Relaxed structures from a DFT study of one H2 molecule in hydrogenated amorphous silicon, with 10% H (modelled as H12Si108)

They can include metastable forms, forms that only their symmetry keeps from distorting, and reference structures, such as a clean host or a free molecule. Many lattices were held, and may come from another functional. Learned potentials proposed many of the starting structures, and made any amorphous part.

A cell of the film with one added H2 (14 H and 108 Si atoms), relaxed in r2SCAN+rVV10:
122
Lattice="12.8895 0.1706 -0.2173 0.1676 13.565 -0.2378 -0.2162 -0.2357 13.3633" pbc="T T T"
H 11.986 3.516 -0.238
Si 12.383 2.084 -0.142
Si 4.001 8.966 0.122
Si 11.502 10.661 0.196
Si 4.78 13.232 0.179
Si 6.203 6.154 0.369
Si 8.466 5.291 0.555
H 11.037 7.096 0.584
Si 9.564 7.346 0.643
Si 0.876 11.087 0.688
H 11.265 13.476 1.038
Si 3.165 3.366 1.21
H 1.856 4.089 1.224
Si 7.213 9.92 1.192
Si 8.55 13.319 1.214
Si 6.549 12.13 1.324
Si 5.689 8.175 1.507
Si 7.125 1.818 1.724
H 12.71 7.91 1.709
Si 11.984 0.987 1.847
Si 4.796 4.951 1.798
Si 2.742 10.01 1.831
Si 3.168 13.384 1.896
H 0.416 7.291 2.015
Si 0.943 12.861 2.164
Si 8.188 3.781 2.334
Si 9.081 9.035 2.275
Si 10.875 10.539 2.518
H 10.925 6.579 2.936
Si 3.375 1.86 3.01
H 12.799 4.703 3.243
Si 9.663 12.584 3.162
Si 3.553 6.173 3.302
Si 3.875 11.646 3.267
Si 2.542 8.226 3.414
Si 6.43 4.741 3.519
Si 6.004 12.571 3.534
Si 5.603 1.424 3.596
Si 10.702 1.042 3.761
Si 4.93 8.142 3.764
Si 9.368 2.882 4.131
Si 10.516 6.748 4.363
Si 8.634 8.153 4.394
Si 12.412 10.375 4.39
Si 0.669 12.28 4.463
Si 6.676 6.867 4.625
Si 7.97 12.01 4.719
Si 0.427 4.629 4.863
Si 2.741 4.72 5.037
Si 2.726 2.313 5.225
Si 5.925 3.192 5.2
Si 1.093 8.411 5.256
Si 2.836 12.02 5.295
Si 10.1 4.697 5.365
Si 12.159 0.694 5.469
Si 12.51 6.832 5.548
Si 7.914 2.186 5.832
Si 8.624 10.043 5.852
Si 0.498 2.552 5.98
H 11.248 4.221 6.199
Si 10.939 10.696 6.198
Si 7.574 0.044 6.648
Si 3.368 0.485 6.679
Si 6.764 6.302 6.883
Si 3.326 10.415 6.925
Si 11.373 12.94 6.891
Si 2.764 8.111 7.041
Si 3.261 5.651 7.122
Si 5.309 4.492 7.153
Si 8.828 5.26 7.182
Si 5.453 -0.041 7.687
Si 12.096 7.307 7.847
Si 8.366 3.128 7.881
Si 12.121 9.653 7.918
Si 7.375 10.08 7.908
Si 5.274 11.259 8.052
Si 9.421 13.345 8.054
Si 1.291 10.697 8.206
Si 0.811 2.898 8.299
Si 1.919 0.85 8.642
Si 6.662 7.931 8.591
Si 0.351 12.783 8.561
Si 10.165 6.264 8.763
Si 6.305 3.34 8.953
Si 2.129 4.72 9.052
Si 9.771 1.886 9.211
Si 8.953 11.322 9.275
Si 2.574 7.99 9.443
Si 11.868 2.973 9.6
Si 5.509 1.208 9.681
Si 0.791 6.524 9.693
Si 8.271 6.937 9.939
Si 11.114 10.463 9.893
Si 4.856 7.623 10.093
Si 2.202 10.116 10.236
Si 4.344 11.013 10.217
Si 12.325 12.483 10.445
Si 7.208 4.869 10.491
Si 3.287 1.002 10.604
Si 10.894 4.942 10.592
H 12.547 2.194 10.689
Si 3.345 4.572 11.202
Si 6.962 0.515 11.432
Si 8.979 1.77 11.374
Si 12.29 6.747 11.39
Si 8.084 11.86 11.369
Si 5.322 5.778 11.454
Si 5.102 9.37 11.608
Si 3.414 12.599 11.57
Si 11.048 8.876 11.687
Si 8.962 4.09 11.846
Si 8.848 8.101 11.899
Si 1.315 11.542 11.902
Si 10.813 0.404 11.971
H 2.378 5.335 12.06
Si 7.288 9.808 12.254
Si 3.631 2.547 12.367
H 0.143 6.257 12.861
Si 9.846 12.323 12.893
H 2.842 7.657 13.026
H 0.733 1.553 13.118
Si 5.59 1.389 13.157

A cell of the film with one added H2 (14 H and 108 Si atoms), relaxed in r2SCAN+rVV10:
122
Lattice="12.8895 0.1706 -0.2173 0.1676 13.565 -0.2378 -0.2162 -0.2357 13.3633" pbc="T T T"
Si 12.474 1.999 -0.205
Si 3.992 8.969 0.119
Si 11.496 10.66 0.198
Si 4.773 13.233 0.181
Si 6.198 6.163 0.374
Si 8.463 5.308 0.567
H 11.047 7.152 0.627
Si 9.565 7.366 0.662
Si 0.868 11.09 0.685
H 11.261 13.507 1.027
Si 3.161 3.36 1.21
H 1.847 4.074 1.22
H 11.509 4.943 1.204
Si 7.199 9.927 1.196
Si 8.548 13.325 1.212
Si 6.544 12.137 1.324
Si 5.675 8.181 1.512
Si 7.117 1.821 1.726
H 11.259 4.441 1.695
Si 11.998 1.008 1.83
Si 4.789 4.95 1.799
Si 2.728 10.007 1.829
Si 3.163 13.379 1.901
Si 0.935 12.86 2.168
Si 8.167 3.789 2.336
Si 9.066 9.052 2.286
Si 10.869 10.545 2.521
Si 3.371 1.857 3.012
H 10.958 6.647 2.957
Si 9.667 12.597 3.158
H 12.828 4.722 3.278
Si 3.54 6.169 3.3
Si 3.871 11.639 3.268
Si 2.499 8.208 3.396
Si 6.413 4.745 3.528
Si 6 12.572 3.536
Si 5.598 1.425 3.6
Si 10.708 1.061 3.745
Si 4.9 8.154 3.764
Si 9.357 2.888 4.125
Si 10.513 6.77 4.377
Si 8.617 8.16 4.4
Si 12.405 10.378 4.392
Si 0.664 12.281 4.466
Si 6.652 6.876 4.628
Si 7.972 12.02 4.718
Si 0.435 4.641 4.9
Si 2.748 4.722 5.051
Si 2.724 2.315 5.227
Si 5.92 3.191 5.208
Si 1.082 8.412 5.258
Si 2.833 12.02 5.295
Si 10.095 4.706 5.351
Si 12.154 0.701 5.464
Si 12.502 6.838 5.576
Si 7.914 2.191 5.835
Si 8.616 10.051 5.854
Si 0.5 2.553 5.989
H 11.247 4.223 6.175
Si 10.933 10.696 6.199
Si 7.573 0.049 6.65
Si 3.367 0.484 6.68
Si 6.766 6.307 6.886
Si 3.323 10.414 6.923
Si 11.366 12.943 6.885
Si 2.763 8.11 7.04
Si 3.27 5.654 7.132
Si 5.316 4.494 7.166
Si 8.835 5.268 7.181
Si 5.453 -0.04 7.688
Si 8.371 3.135 7.88
Si 12.095 7.309 7.869
Si 12.116 9.652 7.918
Si 7.371 10.083 7.911
Si 5.27 11.259 8.053
Si 9.419 13.349 8.057
Si 1.288 10.694 8.203
Si 0.816 2.896 8.305
Si 1.921 0.846 8.645
Si 6.667 7.931 8.597
Si 0.349 12.781 8.552
Si 10.167 6.26 8.777
Si 6.313 3.34 8.961
Si 2.13 4.72 9.057
Si 9.77 1.89 9.213
Si 8.949 11.324 9.276
Si 2.576 7.991 9.444
Si 11.871 2.969 9.602
Si 5.513 1.207 9.683
Si 0.797 6.525 9.708
Si 11.106 10.454 9.889
Si 8.271 6.935 9.951
Si 4.858 7.623 10.095
Si 2.199 10.115 10.234
Si 4.341 11.014 10.217
Si 12.317 12.468 10.43
Si 7.213 4.867 10.505
Si 3.289 1 10.604
Si 10.901 4.937 10.605
H 12.554 2.175 10.677
Si 3.345 4.572 11.206
Si 6.965 0.516 11.436
Si 8.986 1.771 11.382
Si 12.292 6.749 11.406
Si 8.08 11.859 11.371
Si 5.322 5.778 11.459
Si 5.097 9.371 11.609
Si 3.409 12.598 11.571
Si 11.044 8.876 11.69
Si 8.969 4.091 11.864
Si 8.845 8.103 11.911
Si 1.308 11.542 11.897
Si 10.811 0.383 11.954
H 2.377 5.333 12.065
Si 7.282 9.81 12.258
Si 3.631 2.546 12.366
H 0.134 6.269 12.889
Si 9.842 12.318 12.893
H 12.006 3.212 12.972
H 2.839 7.657 13.019
H 0.808 1.313 13.073
Si 5.586 1.389 13.156

A cell of the film with one added H2 (14 H and 108 Si atoms), relaxed in r2SCAN+rVV10:
122
Lattice="12.8895 0.1706 -0.2173 0.1676 13.565 -0.2378 -0.2162 -0.2357 13.3633" pbc="T T T"
H 11.91 3.478 -0.165
Si 12.34 2.055 -0.103
Si 4.003 8.966 0.118
Si 11.497 10.658 0.197
Si 4.775 13.233 0.182
Si 6.224 6.159 0.37
Si 8.49 5.295 0.559
H 11.07 7.135 0.62
Si 9.588 7.353 0.653
Si 0.873 11.079 0.686
H 11.251 13.408 1.064
Si 3.173 3.369 1.215
H 1.866 4.095 1.237
Si 7.211 9.922 1.193
Si 8.545 13.316 1.219
Si 6.543 12.13 1.325
Si 5.688 8.176 1.507
Si 7.126 1.818 1.728
Si 4.811 4.949 1.794
Si 2.737 10.001 1.827
Si 11.956 0.936 1.863
Si 3.163 13.382 1.898
Si 0.943 12.846 2.172
Si 8.192 3.781 2.333
Si 9.077 9.037 2.279
Si 10.872 10.537 2.521
H 10.943 6.593 2.944
Si 3.373 1.856 3.011
H 12.795 4.698 3.247
Si 9.652 12.575 3.17
Si 3.557 6.166 3.294
Si 3.868 11.64 3.266
Si 2.511 8.202 3.39
Si 6.434 4.742 3.521
Si 5.995 12.567 3.535
Si 5.6 1.422 3.597
Si 10.688 1.028 3.778
Si 4.913 8.158 3.76
Si 9.365 2.879 4.131
Si 10.514 6.749 4.367
Si 8.626 8.151 4.395
Si 12.409 10.371 4.391
Si 0.668 12.274 4.471
Si 6.659 6.872 4.623
Si 7.958 12.002 4.722
Si 0.425 4.626 4.866
Si 2.741 4.718 5.035
Si 2.725 2.312 5.226
Si 5.918 3.193 5.199
Si 1.089 8.407 5.249
Si 2.836 12.018 5.297
Si 10.1 4.695 5.362
Si 12.16 0.691 5.475
Si 12.51 6.83 5.552
Si 7.905 2.185 5.826
Si 8.621 10.04 5.854
Si 0.499 2.552 5.987
H 11.248 4.22 6.197
Si 10.938 10.691 6.2
Si 7.568 0.043 6.644
Si 3.366 0.484 6.681
Si 6.764 6.309 6.881
Si 3.326 10.415 6.925
Si 11.372 12.936 6.896
Si 2.765 8.11 7.037
Si 3.258 5.652 7.12
Si 5.309 4.499 7.154
Si 8.829 5.264 7.179
Si 5.451 -0.039 7.689
Si 8.353 3.132 7.871
Si 12.109 7.303 7.851
Si 12.123 9.65 7.918
Si 7.374 10.083 7.909
Si 9.415 13.343 8.047
Si 5.273 11.26 8.054
Si 1.291 10.698 8.208
Si 0.815 2.9 8.308
Si 1.919 0.85 8.647
Si 6.671 7.935 8.592
Si 0.349 12.783 8.567
Si 10.176 6.264 8.757
Si 6.301 3.347 8.954
Si 2.143 4.723 9.063
Si 9.754 1.887 9.195
Si 8.95 11.325 9.274
Si 2.585 7.992 9.442
Si 11.847 2.961 9.582
Si 5.507 1.213 9.682
Si 0.804 6.527 9.7
Si 8.291 6.947 9.932
Si 11.111 10.466 9.889
Si 4.87 7.63 10.094
Si 2.206 10.116 10.236
Si 4.345 11.022 10.219
Si 7.246 4.873 10.476
Si 12.322 12.482 10.45
Si 3.285 1.015 10.61
Si 10.899 4.939 10.588
H 12.489 2.141 10.662
Si 3.41 4.6 11.196
Si 6.958 0.517 11.433
Si 8.978 1.768 11.365
Si 5.381 5.789 11.445
Si 12.288 6.762 11.387
Si 8.076 11.859 11.368
Si 5.103 9.377 11.608
Si 3.409 12.608 11.571
Si 11.046 8.883 11.683
Si 8.978 4.087 11.848
H 0.847 3.48 11.884
Si 8.853 8.099 11.905
Si 1.314 11.542 11.903
Si 10.799 0.392 11.975
H 2.511 5.447 12.046
H 0.726 4.133 12.222
Si 7.289 9.805 12.255
Si 3.643 2.569 12.369
H 0.138 6.293 12.869
Si 9.834 12.315 12.897
H 2.845 7.659 13.017
Si 5.589 1.389 13.161
H 0.693 1.545 13.174

A cell of the film with one added H2 (14 H and 108 Si atoms), relaxed in r2SCAN+rVV10:
122
Lattice="12.8895 0.1706 -0.2173 0.1676 13.565 -0.2378 -0.2162 -0.2357 13.3633" pbc="T T T"
H 11.997 3.521 -0.236
Si 12.388 2.087 -0.142
Si 3.986 8.966 0.114
Si 11.502 10.665 0.201
Si 4.777 13.234 0.182
Si 6.2 6.135 0.35
Si 8.474 5.298 0.556
H 11.059 7.121 0.631
Si 9.579 7.352 0.66
Si 0.875 11.091 0.691
H 11.266 13.486 1.042
Si 3.16 3.334 1.182
H 1.855 4.065 1.203
Si 7.2 9.913 1.202
Si 8.547 13.32 1.213
Si 6.547 12.129 1.318
Si 5.679 8.152 1.476
Si 7.12 1.819 1.72
Si 4.789 4.914 1.768
Si 2.734 10.008 1.832
Si 11.989 0.994 1.85
Si 3.166 13.381 1.9
Si 0.94 12.862 2.171
Si 8.184 3.782 2.329
Si 9.074 9.043 2.285
Si 10.872 10.544 2.522
Si 3.372 1.858 3.007
H 10.942 6.612 2.953
Si 3.46 6.101 3.224
Si 9.668 12.595 3.16
H 12.776 4.702 3.259
Si 3.875 11.65 3.269
Si 2.521 8.214 3.4
Si 6.419 4.738 3.509
Si 6.01 12.581 3.526
Si 5.599 1.429 3.593
Si 4.875 7.952 3.687
Si 10.705 1.052 3.761
Si 9.363 2.887 4.128
Si 10.512 6.762 4.376
Si 8.627 8.169 4.407
Si 12.411 10.374 4.391
Si 0.67 12.279 4.468
Si 6.686 6.854 4.631
Si 7.98 12.028 4.72
Si 0.409 4.623 4.878
Si 2.723 4.71 5.029
H 5.559 9.696 5.146
Si 2.713 2.311 5.221
Si 5.924 3.193 5.198
Si 1.087 8.409 5.252
Si 2.84 12.022 5.301
Si 10.091 4.705 5.361
Si 12.155 0.692 5.473
Si 12.506 6.833 5.564
H 5.896 10.222 5.58
Si 7.915 2.193 5.833
Si 8.633 10.063 5.867
Si 0.488 2.546 5.985
H 11.239 4.222 6.192
Si 10.947 10.702 6.203
Si 7.575 0.053 6.654
Si 3.367 0.489 6.677
Si 6.765 6.305 6.891
Si 3.318 10.431 6.947
Si 11.371 12.943 6.899
Si 2.768 8.121 7.034
Si 3.261 5.658 7.107
Si 5.308 4.494 7.152
Si 8.832 5.269 7.189
Si 5.453 -0.037 7.688
Si 8.371 3.133 7.88
Si 12.099 7.313 7.86
Si 12.122 9.658 7.924
Si 7.384 10.097 7.93
Si 5.273 11.271 8.084
Si 9.42 13.35 8.061
Si 1.288 10.705 8.217
Si 0.811 2.901 8.3
Si 1.918 0.853 8.638
Si 6.668 7.94 8.596
Si 0.35 12.791 8.566
Si 10.17 6.27 8.773
Si 6.308 3.34 8.95
Si 2.129 4.726 9.042
Si 9.773 1.892 9.213
Si 8.96 11.33 9.29
Si 2.578 7.996 9.439
Si 11.871 2.978 9.605
Si 5.514 1.208 9.679
Si 0.798 6.529 9.7
Si 8.275 6.943 9.947
Si 11.118 10.47 9.901
Si 4.859 7.628 10.093
Si 2.203 10.118 10.244
Si 4.345 11.019 10.236
Si 12.325 12.491 10.449
Si 7.215 4.87 10.486
Si 3.289 0.997 10.59
Si 10.901 4.947 10.6
H 12.55 2.197 10.692
Si 3.344 4.567 11.19
Si 6.963 0.515 11.434
Si 8.979 1.773 11.376
Si 5.323 5.771 11.439
Si 12.299 6.754 11.402
Si 8.085 11.861 11.382
Si 5.104 9.369 11.614
Si 3.407 12.606 11.576
Si 11.053 8.882 11.692
Si 8.966 4.093 11.848
Si 8.857 8.102 11.912
Si 1.312 11.548 11.905
Si 10.813 0.41 11.974
H 2.38 5.332 12.05
Si 3.625 2.536 12.345
Si 7.291 9.805 12.265
H 0.148 6.274 12.88
Si 9.849 12.328 12.899
H 2.828 7.662 13.009
H 0.736 1.547 13.115
Si 5.585 1.39 13.152

A cell of the film with one added H2 (14 H and 108 Si atoms), relaxed in r2SCAN+rVV10:
122
Lattice="12.8895 0.1706 -0.2173 0.1676 13.565 -0.2378 -0.2162 -0.2357 13.3633" pbc="T T T"
Si 12.371 2.058 -0.158
H 11.972 3.491 -0.238
Si 3.947 8.727 0.132
H 3.356 11.344 0.072
Si 4.8 13.371 0.129
Si 11.483 10.65 0.172
H 4.095 11.204 0.168
Si 6.222 6.148 0.367
Si 8.489 5.286 0.551
H 11.051 7.153 0.616
Si 9.567 7.355 0.642
Si 0.863 11.056 0.664
H 11.267 13.431 1.016
Si 3.166 3.355 1.191
H 1.863 4.088 1.206
Si 7.17 9.937 1.176
Si 8.544 13.326 1.192
Si 6.527 12.167 1.28
Si 5.695 8.153 1.536
Si 7.131 1.838 1.712
Si 11.983 0.944 1.824
Si 4.808 4.932 1.786
Si 2.683 9.853 1.802
Si 3.182 13.369 1.876
Si 0.956 12.831 2.144
Si 8.201 3.789 2.339
Si 9.044 9.045 2.26
Si 10.857 10.53 2.497
H 10.935 6.592 2.932
Si 3.361 1.846 2.996
Si 9.649 12.574 3.141
H 12.806 4.722 3.223
Si 3.865 11.575 3.205
Si 3.56 6.126 3.308
Si 2.465 8.127 3.419
Si 6.432 4.734 3.517
Si 5.985 12.551 3.502
Si 5.592 1.414 3.577
Si 10.699 1.022 3.737
Si 4.884 8.147 3.777
Si 9.371 2.865 4.127
Si 10.495 6.743 4.352
Si 8.605 8.148 4.376
Si 12.396 10.362 4.371
Si 0.673 12.258 4.445
Si 6.642 6.861 4.619
Si 7.952 12.001 4.694
Si 0.42 4.625 4.849
Si 2.737 4.692 5.039
Si 2.711 2.292 5.21
Si 5.917 3.181 5.188
Si 1.058 8.388 5.265
Si 2.848 11.982 5.254
Si 12.155 0.672 5.446
Si 10.099 4.687 5.353
Si 12.481 6.813 5.557
Si 7.903 2.171 5.819
Si 8.605 10.038 5.834
Si 0.481 2.54 5.952
H 11.246 4.227 6.198
Si 10.923 10.685 6.178
Si 7.558 0.027 6.63
Si 3.361 0.455 6.646
Si 6.76 6.293 6.871
Si 3.321 10.401 6.917
Si 11.359 12.929 6.871
Si 2.749 8.1 7.034
Si 5.303 4.487 7.143
Si 3.254 5.644 7.113
Si 8.824 5.256 7.168
Si 5.608 13.5 7.437
Si 8.364 3.122 7.86
Si 12.075 7.3 7.851
Si 12.104 9.647 7.902
Si 7.365 10.072 7.896
Si 9.407 13.336 8.035
Si 5.259 11.237 8.075
Si 1.276 10.692 8.186
Si 0.798 2.896 8.268
Si 0.339 12.78 8.539
Si 1.907 0.847 8.599
Si 6.661 7.921 8.577
Si 10.15 6.253 8.763
Si 6.307 3.337 8.936
Si 2.115 4.716 9.032
Si 9.768 1.879 9.185
Si 8.936 11.318 9.265
Si 2.556 7.989 9.434
Si 5.511 1.212 9.648
Si 11.864 2.964 9.581
Si 0.778 6.518 9.687
Si 8.256 6.923 9.939
Si 11.099 10.459 9.878
Si 4.844 7.601 10.054
Si 2.179 10.12 10.224
Si 4.324 10.997 10.257
Si 12.309 12.483 10.422
Si 3.288 1.037 10.541
Si 7.2 4.855 10.49
Si 10.889 4.928 10.585
H 12.545 2.18 10.665
Si 3.323 4.584 11.182
Si 8.974 1.76 11.345
Si 6.953 0.516 11.406
Si 5.314 5.774 11.447
Si 12.278 6.742 11.387
Si 8.04 11.84 11.357
Si 3.413 12.67 11.53
Si 5.034 9.289 11.628
Si 11.028 8.869 11.668
Si 8.96 4.074 11.839
Si 10.794 0.39 11.95
Si 8.828 8.095 11.895
Si 1.306 11.573 11.88
H 2.339 5.342 12.021
Si 7.234 9.777 12.238
Si 3.626 2.565 12.333
H 0.125 6.269 12.868
Si 9.819 12.307 12.868
H 0.718 1.532 13.092
Si 5.633 1.488 13.114
H 2.927 7.3 13.076

A cell of the film with one added H2 (14 H and 108 Si atoms), relaxed in r2SCAN+rVV10:
122
Lattice="13.5731 0.2809 -0.1255 0.2768 13.2642 -0.0296 -0.1275 -0.0315 12.9481" pbc="T T T"
Si 12.763 11.512 0.025
Si 0.351 1.565 0.094
Si 2.945 10.122 0.092
H 11.306 1.005 0.164
H 12.371 10.086 0.162
Si 1.53 3.51 0.35
Si 7.272 3.376 0.475
Si 10.768 2.315 0.625
H 12.474 7.908 0.577
H 11.881 3.296 0.73
Si 8.755 8.7 1.037
Si 6.85 7.277 1.134
Si 0.287 7.325 1.165
Si 9.038 12.711 1.192
Si 3.379 2.329 1.266
Si 7.632 10.775 1.344
Si 7.15 1.157 1.392
H 11.905 5.927 1.836
Si 0.866 5.163 1.873
Si 3.125 5.79 1.875
Si 7.45 5.121 1.976
Si 2.935 11.344 2.136
Si 12.788 12.329 2.221
Si 0.184 0.793 2.386
H 11.409 9.566 2.426
Si 2.596 0.473 2.502
Si 10.336 8.583 2.78
Si 10.41 1.94 2.86
Si 3.944 3.919 2.929
Si 10.538 12.862 2.939
Si 11.177 6.403 3.043
Si 1.1 8.522 3.004
Si 5.707 8.085 3.076
Si 3.362 7.658 3.208
Si 0.926 10.807 3.311
Si 6.536 10.257 3.4
Si 9.302 5.184 3.471
Si 6.541 0.769 3.621
Si 5.98 4.589 3.722
Si 12.566 2.45 3.765
Si 4.439 11.07 3.894
Si 0.274 4.176 4.02
Si 4.324 0.114 4.174
Si 9.11 3.033 4.434
Si 8.786 12.799 4.585
Si 6.824 2.766 4.804
Si 2.533 4.084 4.843
Si 6.355 6.629 4.817
Si 12.58 6.153 4.92
Si 0.599 7.516 5.017
Si 9.565 8.922 4.985
Si 8.646 6.687 5.124
Si 2.705 6.539 5.189
Si 7.943 10.647 5.261
Si 1.188 11.103 5.659
Si 9.62 1.223 5.878
Si 11.962 1.479 5.882
Si 3.452 10.38 5.921
Si 4.421 0.681 6.435
Si 11.362 9.019 6.562
Si 0.132 9.18 6.58
Si 3.031 2.615 6.665
Si 3.558 8.114 6.691
Si 0.36 13.061 6.776
Si 5.593 7.171 6.914
Si 6.182 2.174 7.046
Si 11.629 6.713 7.029
Si 9.415 5.96 7.182
H 1.475 5.56 7.335
Si 6.837 10.783 7.412
H 1.117 4.925 7.524
Si 4.602 11.758 7.466
Si 1.357 1.565 7.818
Si 8.39 1.836 7.768
Si 11.557 2.649 7.92
Si 4.517 3.431 8.264
Si 9.549 3.834 8.271
Si 6.582 8.656 8.383
Si 10.231 9.562 8.538
Si 4.807 5.739 8.612
Si 8.711 7.715 8.579
Si 0.896 8.455 8.78
Si 3.181 7.598 8.941
Si 8.622 11.308 8.861
Si 13.429 12.739 8.856
Si 13.521 3.167 9.032
Si 12.78 7.154 9.108
Si 8.932 0.293 9.425
Si 11.276 0.856 9.536
Si 3.308 11.579 9.458
Si 1.664 0.231 9.675
Si 1.104 10.609 9.732
Si 0.226 4.975 10.172
Si 4.964 8.578 10.236
Si 6.367 5.603 10.449
Si 11.338 8.64 10.398
Si 9.753 4.555 10.52
Si 3.947 2.958 10.57
Si 8.518 6.524 10.553
Si 7.588 1.442 11.016
Si 12.501 2.245 10.995
Si 8.318 10.464 11.038
H 12.342 9.518 11.061
Si 6.164 3.425 11.235
Si 11.957 4.52 11.284
H 1.187 8.217 11.266
Si 4.392 10.544 11.32
Si 2.271 4.52 11.376
H 9.468 11.22 11.634
Si 9.305 8.381 11.714
Si 1.798 0.218 11.97
Si 5.451 7.035 12.021
Si 1.148 11.298 12.003
Si 8.997 2.959 12.11
H 11.626 12.136 12.091
Si 3.914 1.217 12.178
Si 6.445 11.213 12.242
Si 6.053 0.27 12.401
Si 3.326 6.254 12.566
Si 1.81 7.996 12.617
H 11.891 5.091 12.663
H 9.529 12.741 12.788

A cell of the film with one added H2 (14 H and 108 Si atoms), relaxed in r2SCAN+rVV10:
122
Lattice="13.5731 0.2809 -0.1255 0.2768 13.2642 -0.0296 -0.1275 -0.0315 12.9481" pbc="T T T"
Si 12.759 11.518 0.019
Si 0.352 1.566 0.084
Si 2.943 10.122 0.09
H 12.356 10.094 0.146
H 11.322 1.021 0.16
Si 1.53 3.509 0.346
Si 7.278 3.375 0.466
Si 10.777 2.33 0.615
H 12.472 7.913 0.573
H 11.878 3.327 0.711
Si 8.748 8.695 1.044
Si 6.838 7.28 1.138
Si 0.284 7.328 1.161
Si 9.038 12.712 1.188
Si 3.377 2.33 1.268
Si 7.631 10.774 1.348
Si 7.152 1.158 1.383
H 11.903 5.932 1.835
Si 0.862 5.164 1.865
Si 3.119 5.791 1.88
Si 7.437 5.123 1.968
Si 2.931 11.342 2.135
Si 12.785 12.33 2.217
Si 0.182 0.792 2.377
H 11.401 9.573 2.425
Si 2.591 0.471 2.499
Si 10.409 1.954 2.848
Si 10.332 8.587 2.786
Si 3.933 3.921 2.938
Si 10.538 12.875 2.934
Si 11.171 6.407 3.04
Si 1.093 8.518 3.006
Si 5.694 8.086 3.082
Si 3.349 7.645 3.232
Si 0.922 10.804 3.308
Si 6.534 10.257 3.404
Si 9.289 5.2 3.457
Si 6.537 0.773 3.611
Si 12.567 2.457 3.748
Si 5.972 4.59 3.719
Si 4.436 11.071 3.895
Si 0.27 4.176 4.008
Si 4.321 0.117 4.17
Si 9.106 3.055 4.419
Si 8.776 12.818 4.576
Si 6.822 2.769 4.797
Si 6.35 6.627 4.818
Si 2.518 4.082 4.854
Si 12.575 6.146 4.915
Si 0.587 7.514 5.02
Si 9.564 8.925 4.992
Si 8.641 6.692 5.123
Si 2.681 6.528 5.224
Si 7.946 10.658 5.261
Si 1.178 11.098 5.655
Si 9.621 1.257 5.855
Si 11.966 1.499 5.864
Si 3.446 10.381 5.923
Si 4.425 0.684 6.43
H 11.317 12.012 6.361
Si 13.693 9.455 6.457
Si 11.359 8.975 6.572
Si 3.032 2.618 6.666
Si 3.553 8.116 6.699
Si 0.359 13.064 6.762
Si 5.584 7.165 6.913
H 10.838 11.747 6.876
Si 6.187 2.174 7.041
Si 11.63 6.677 7.031
Si 9.409 5.945 7.176
Si 6.839 10.778 7.412
Si 4.604 11.76 7.464
Si 1.366 1.55 7.806
Si 8.393 1.824 7.762
Si 11.56 2.649 7.908
Si 4.519 3.425 8.265
Si 9.547 3.822 8.266
Si 6.576 8.649 8.38
Si 10.225 9.526 8.547
Si 4.801 5.733 8.612
Si 8.7 7.694 8.578
Si 0.893 8.458 8.775
Si 13.441 12.746 8.847
Si 3.172 7.591 8.944
Si 8.623 11.289 8.87
Si 13.536 3.158 9.002
Si 12.791 7.143 9.097
Si 8.94 0.281 9.417
Si 11.283 0.854 9.525
Si 3.314 11.576 9.458
Si 1.675 0.23 9.671
Si 1.108 10.611 9.727
Si 0.27 4.966 10.116
Si 4.96 8.571 10.236
Si 11.338 8.612 10.407
Si 9.762 4.553 10.51
Si 6.363 5.598 10.451
Si 3.95 2.954 10.572
Si 8.515 6.513 10.556
Si 7.594 1.439 11.006
Si 12.514 2.245 10.975
Si 8.321 10.45 11.047
H 12.344 9.495 11.059
Si 6.167 3.418 11.229
Si 11.983 4.524 11.235
H 1.187 8.213 11.262
Si 4.394 10.54 11.32
Si 2.279 4.517 11.376
H 9.471 11.207 11.641
Si 9.304 8.366 11.723
Si 1.802 0.218 11.965
Si 5.449 7.033 12.023
Si 1.147 11.299 11.999
Si 9.003 2.957 12.099
H 11.629 12.155 12.086
Si 3.918 1.215 12.18
Si 6.446 11.208 12.243
Si 6.058 0.266 12.393
H 11.949 5.104 12.611
Si 3.325 6.253 12.571
Si 1.808 7.995 12.615
H 9.528 12.737 12.784
